Relaxed structures: amorphous Fe71B14Ta9Cr6

A learned potential made each cell by melting and quenching, and DFT then relaxed it at 0 K.

A cell of the glass, with its volume free (B13Cr6Fe69Ta9), relaxed in r2SCAN:
97
Lattice="10.4132 0 0 0 10.4132 0 0 0 10.4132" pbc="T T T"
Fe 4.174 1.078 0.028
Fe 0.266 2.932 0.034
Fe 3.13 3.448 0.123
Fe 1.731 1.058 0.205
Fe 4.827 5.382 0.63
Fe 6.982 8.627 0.564
Fe 1.266 5.023 0.681
Fe 0.66 9.264 0.743
B 6.119 6.791 1.116
Cr 0.133 6.927 1.327
Fe 4.326 7.899 1.293
B 2.217 7.899 1.376
Fe 8.193 6.502 1.491
Fe 7.042 4.556 1.71
B 3.062 4.872 1.791
Fe 8.963 2.427 1.924
Fe 6.522 2.195 2.012
Fe 9.03 8.764 2.022
Fe 9.815 4.6 2.115
Fe 2.602 9.931 2.093
Ta 5.241 10.063 2.107
Fe 7.79 0.215 2.184
Fe 1.637 3.161 2.186
Fe 4.634 3.608 2.167
Fe 3.542 1.636 2.268
Ta 0.289 0.739 2.637
Fe 6.677 7.866 2.799
Fe 4.796 6.105 2.93
Fe 0.809 8.39 3.009
Ta 1.585 5.909 3.292
B 7.086 5.79 3.498
Fe 3.228 8.155 3.484
B 3.766 0.261 3.91
Fe 8.24 3.928 3.862
Cr 9.102 6.847 3.851
Cr 5.94 1.238 4.044
Cr 3.168 4.03 4.086
Fe 8.413 1.488 4.238
Fe 2.229 1.644 4.239
Fe 5.795 4.263 4.175
Fe 0.337 3.43 4.251
Fe 7.339 9.513 4.354
Fe 9.664 9.502 4.434
Cr 4.99 9.083 4.704
Fe 1.783 9.769 4.723
Fe 6.292 7.036 5.028
Fe 4.316 2.288 5.199
Fe 3.854 6.507 5.216
Fe 0.125 1.338 5.375
Fe 0.981 7.572 5.403
Fe 9.954 5.335 5.718
B 3.046 8.376 5.741
Fe 7.531 5.181 5.801
Fe 6.59 2.726 5.935
Fe 1.902 5.067 5.898
Fe 3.658 0.199 6.123
Fe 8.726 7.889 6.118
Fe 8.858 2.918 6.162
B 6.776 8.758 6.182
B 0.247 9.837 6.269
Fe 6.064 0.364 6.425
B 1.658 0.578 6.445
Fe 4.713 4.575 6.376
Fe 8.554 0.1 6.523
B 0.405 3.484 6.499
Fe 2.272 2.601 6.598
Fe 4.763 8.487 6.96
Fe 5.991 6.529 7.376
Cr 1.875 9.039 7.425
Fe 0.356 6.592 7.561
Fe 3.018 6.815 7.58
Ta 4.537 2.357 7.845
Fe 6.839 4.152 7.918
Fe 8.44 6.434 7.919
Fe 9.862 8.994 8.017
Ta 0.135 1.612 8.065
Fe 9.339 4.146 8.052
Fe 7.435 1.644 8.177
Fe 2.604 0.598 8.342
Fe 4.798 10.236 8.436
Ta 1.554 4.532 8.488
Ta 7.128 9.026 8.473
Fe 4.416 5.035 8.724
B 2.179 2.441 8.986
B 0.966 9.964 9.252
Fe 5.018 7.487 9.442
Fe 1.123 7.625 9.477
Fe 6.95 5.923 9.751
Fe 9.501 5.36 10.038
Fe 9.049 7.841 9.963
Fe 3.019 9.141 10.006
Fe 8.338 3.073 10.067
Ta 5.84 3.253 10.159
Ta 9.182 0.278 10.273
Fe 6.568 0.706 10.329
Fe 2.92 6.395 10.311
B 5.195 9.476 10.251

A cell of the glass, with its volume free (B15Cr6Fe73Ta9), relaxed in r2SCAN:
103
Lattice="10.5851 0 0 0 10.5851 0 0 0 10.5851" pbc="T T T"
Fe 5.735 8.047 0.042
Fe 4.756 3.795 0.259
Fe 6.49 1.752 0.54
Fe 3.417 8.271 0.484
Ta 9.039 1.254 0.61
B 2.982 4.603 0.716
Fe 7.642 6.544 0.723
Fe 10.449 3.784 1.027
Fe 7.628 9.622 1.185
Fe 2.185 2.647 1.328
Fe 1.527 5.837 1.325
Fe 10.039 9.114 1.309
Ta 4.597 6.165 1.425
Fe 5.349 10.184 1.4
B 8.79 4.962 1.616
Fe 3.099 10.544 1.732
Fe 0.828 0.24 2.048
Fe 9.917 6.73 1.956
Fe 1.721 8.194 2.069
Fe 4.524 1.992 2.19
Fe 6.141 3.951 2.23
Fe 8.37 3.039 2.387
Fe 6.158 7.848 2.459
Fe 3.654 4.149 2.66
Fe 0.009 2.262 2.865
Fe 9.143 0.252 3.052
Ta 6.778 1.236 3.134
Fe 7.591 5.89 3.067
Fe 8.319 8.398 3.107
Fe 3.943 8.57 3.072
Fe 1.389 4.304 3.186
B 4.446 0.255 3.315
B 0.826 6.547 3.416
B 2.015 9.792 3.444
Fe 2.437 1.531 3.609
Fe 0.017 8.81 3.592
Fe 9.641 4.62 3.652
Fe 2.909 6.223 3.671
B 5.061 3.318 3.991
Cr 5.976 9.729 4.242
Ta 5.25 5.631 4.362
Fe 7.102 3.541 4.516
Fe 9.621 6.897 4.621
Fe 0.489 0.3 4.733
Fe 8.95 2.075 4.818
Fe 1.984 8.039 4.755
Fe 6.89 7.609 4.853
Fe 4.541 1.621 4.957
Fe 3.094 3.771 5.037
Fe 3.445 10.045 5.021
Cr 0.712 2.919 5.055
Fe 8.496 9.894 5.205
Fe 1.098 5.676 5.44
Cr 7.915 5.459 5.586
Fe 4.345 7.788 5.698
Fe 6.661 1.195 5.848
B 1.722 9.607 6.102
Fe 2.178 1.181 6.214
Fe 10.458 8.596 6.156
Fe 5.267 3.773 6.298
Fe 9.955 4.304 6.421
B 8.494 1.06 6.538
Fe 3.332 5.75 6.577
B 3.538 2.562 6.692
B 10.01 6.455 6.68
Fe 8.273 7.688 6.696
Ta 6.149 9.402 6.941
Fe 6.162 6.384 7.008
Cr 10.316 1.704 7.13
Ta 7.733 3.234 7.18
Fe 1.613 3.554 7.243
Fe 1.949 7.624 7.374
Fe 3.424 9.683 7.377
Fe 4.852 1.186 7.532
Fe 8.782 9.942 7.605
B 4.821 5.238 7.987
Fe 0.744 5.58 8.112
Fe 8.561 5.521 8.153
Ta 0.801 9.962 8.185
Fe 3.678 3.628 8.397
Fe 9.979 7.645 8.407
Fe 4.671 7.694 8.384
Fe 2.577 1.443 8.496
Fe 7.783 1.375 8.722
Fe 5.878 3.223 8.862
B 9.783 0.957 8.983
Fe 9.9 3.24 8.977
Cr 7.578 7.783 9.049
B 2.742 8.532 9.098
B 5.725 1.179 9.359
Ta 3.048 6.061 9.464
Fe 6.789 9.979 9.537
Fe 6.02 5.718 9.565
Fe 4.382 10.025 9.556
Fe 1.687 3.852 9.838
Fe 9.369 9.656 9.811
Fe 0.789 1.566 10.152
Cr 10.077 5.62 10.198
Fe 0.943 7.768 10.209
Fe 3.925 1.619 10.407
Ta 7.75 3.901 10.397
Fe 1.904 10.064 10.444
B 9.34 7.686 10.519

A cell of the glass, with its volume free (B13Cr6Fe69Ta9), relaxed in r2SCAN:
97
Lattice="10.4042 0 0 0 10.4042 0 0 0 10.4042" pbc="T T T"
Fe 0.535 9.047 0.023
Fe 4.93 4.8 0.092
Fe 6.932 3.199 0.324
Cr 7.073 6.102 0.312
Ta 2.86 3.32 0.463
Fe 3.061 6.427 0.486
Fe 9.128 2.081 0.897
Fe 9.377 4.718 0.896
Ta 3.187 9.207 0.856
Ta 6.834 8.678 1.094
B 3.333 1.169 1.232
Fe 9.39 7.246 1.208
B 1.36 7.504 1.198
Fe 9.094 9.91 1.268
Fe 1.146 0.982 1.42
Fe 5.229 0.121 1.731
Fe 1.181 5.453 1.738
Fe 4.969 6.958 1.746
Fe 5.153 2.569 1.851
B 8.024 5.561 2.164
Fe 7.214 1.275 2.269
Fe 6.093 4.763 2.345
Fe 3.589 4.906 2.292
Fe 0.509 3.267 2.387
Fe 0.898 9.192 2.473
Fe 8.298 3.442 2.719
B 0.563 7.139 2.861
Cr 2.68 7.441 2.957
Cr 3.086 2.468 3.077
Fe 6.985 7.035 3.091
Fe 3.094 10.392 3.207
Ta 9.706 0.903 3.335
Fe 9.208 8.399 3.256
Fe 9.593 5.676 3.404
Fe 4.918 8.766 3.5
Fe 7.217 9.688 3.545
B 6.477 2.906 3.653
Fe 4.632 6.186 4.044
Fe 4.757 3.895 4.113
Fe 5.206 1.171 4.229
Ta 1.784 5.127 4.239
Fe 1.421 1.996 4.436
Fe 9.744 3.414 4.538
Fe 7.257 4.866 4.581
Fe 7.748 1.671 4.795
Fe 1.377 9.919 4.823
Fe 0.472 7.63 4.952
B 3.195 0.974 5.062
Fe 8.214 7.326 5.135
Fe 2.915 7.378 5.448
Fe 9.083 9.586 5.437
Fe 3.42 2.986 5.708
Fe 6.52 10.035 5.697
Ta 5.815 7.663 5.765
Fe 10.129 1.247 5.923
Cr 9.862 5.479 5.9
Fe 3.813 9.558 5.916
Fe 5.968 3.158 6.012
Fe 0.954 3.46 6.273
Fe 5.144 5.301 6.471
B 6.707 1.323 6.716
Fe 2.126 1.241 6.808
Fe 7.696 5.631 6.842
Ta 8.433 3.085 6.873
Cr 2.845 5.013 6.854
Fe 4.607 1.203 6.976
B 7.59 8.761 7.002
Fe 9.32 7.74 7.133
Fe 1.207 6.789 7.218
Ta 0.676 9.637 7.519
Fe 8.408 0.356 7.581
Fe 3.925 7.366 7.595
Fe 0.08 2.111 8.08
Fe 6.124 9.88 8.134
Fe 0.24 4.689 8.156
Fe 6.558 7.169 8.205
B 1.948 3.182 8.319
Fe 4.15 3.235 8.325
Fe 3.746 9.662 8.419
Fe 6.516 2.197 8.495
Fe 6.413 4.619 8.534
B 4.549 5.584 8.56
B 0.063 7.811 8.824
B 8.505 1.911 9.097
Fe 2.498 5.132 9.083
Cr 8.784 6.294 9.111
Fe 8.654 3.933 9.229
Fe 2.188 7.988 9.157
Fe 8.524 8.804 9.221
Ta 2.121 0.979 9.432
Fe 9.906 0.548 9.684
Fe 4.905 7.645 9.788
Fe 4.732 1.34 9.938
Fe 0.664 6.256 9.98
B 5.247 9.737 10.064
Fe 7.246 0.563 10.177
Fe 0.534 3.216 10.168

A cell of the glass, with its volume free (B15Cr6Fe73Ta9), relaxed in r2SCAN:
103
Lattice="10.5759 0 0 0 10.5759 0 0 0 10.5759" pbc="T T T"
Fe 3.497 0.682 0.067
B 3.669 3.03 0.201
Fe 1.424 9.695 0.205
Fe 9.647 8.749 0.275
Fe 3.525 8.755 0.299
Ta 1.423 2.402 0.511
Ta 1.076 6.9 0.529
Ta 6.586 5.773 0.691
Fe 10.107 0.481 0.81
B 8.689 4.703 0.827
Fe 9.389 2.744 1.14
Fe 7.01 2.957 1.141
Fe 3.78 6.434 1.22
Fe 4.845 4.06 1.479
Fe 6.038 0.661 1.622
B 8.18 1.117 1.631
Fe 5.43 8.316 1.561
Fe 9.164 6.777 1.78
Fe 2.367 4.559 1.882
Fe 8.06 9.549 1.862
Fe 3.554 2.097 2.132
Fe 10.417 4.649 2.163
Fe 4.017 10.147 2.301
Cr 1.631 0.244 2.488
Fe 2.436 8.335 2.509
Fe 10.479 8.881 2.59
Fe 7.673 4.743 2.718
Fe 7.043 7.31 2.752
Fe 9.819 0.771 3.016
Fe 0.91 6.62 3.027
Fe 5.295 5.77 3.179
Fe 5.954 2.699 3.308
B 3.105 6.316 3.311
Ta 0.774 2.714 3.526
Fe 7.498 0.816 3.647
Fe 8.604 2.861 3.555
Fe 3.822 3.884 3.838
Fe 6.468 9.333 3.753
Fe 4.345 8.01 3.93
B 8.832 9.822 3.862
Fe 5.013 0.607 4.212
Fe 9.517 5.359 4.246
Fe 8.79 7.813 4.247
B 7.509 6.098 4.307
Fe 2.87 1.664 4.437
Cr 1.771 5.01 4.536
B 0.104 7.553 4.633
Fe 2.89 9.879 4.707
Fe 0.226 9.856 4.896
B 4.816 2.528 5.182
Ta 6.268 4.386 5.228
Fe 2.01 7.528 5.157
Fe 3.996 5.876 5.257
Fe 9.443 1.349 5.412
Fe 6.167 7.34 5.371
Fe 6.678 1.577 5.73
Fe 8.755 3.695 5.802
Fe 0.561 3.668 5.987
Fe 5.116 9.522 5.984
Ta 7.912 9.587 5.984
Fe 0.044 5.999 6.236
Fe 1.313 1.419 6.322
Fe 3.244 3.463 6.274
Fe 8.054 6.225 6.375
Fe 10.107 8.232 6.579
Ta 4.065 1.021 6.839
Fe 3.89 7.655 6.983
Ta 1.935 9.558 7.04
Fe 2.439 5.563 7.092
B 9.994 2.398 7.209
Fe 5.407 5.647 7.288
B 1.454 7.352 7.257
Fe 5.571 3.068 7.441
B 7.302 4.387 7.444
Fe 9.904 0.152 7.498
Fe 7.926 2.241 7.714
Fe 6.234 8.249 7.811
Fe 6.577 0.209 7.884
Cr 9.407 4.479 7.928
B 9.376 6.7 7.946
B 3.822 4.285 8.032
Cr 1.238 3.383 8.289
B 3.853 5.946 8.58
Fe 0.659 5.987 8.639
Cr 8.446 8.806 8.614
Fe 7.277 6.169 8.667
Fe 4 9.762 8.662
Fe 3.33 2.449 8.842
Fe 0.344 8.477 8.822
Fe 1.456 0.671 8.893
Fe 2.567 7.485 9.082
Fe 9.89 2.038 9.3
B 10.135 10.337 9.509
Fe 7.823 3.819 9.62
Fe 5.063 7.217 9.614
Ta 5.654 1.819 9.715
Fe 5.119 4.405 9.671
Cr 2.62 4.794 9.909
Fe 8.043 0.587 10.03
Fe 9.209 6.392 9.995
Fe 5.888 9.755 10.141
Fe 10.534 4.401 10.318
Fe 7.358 8.024 10.574
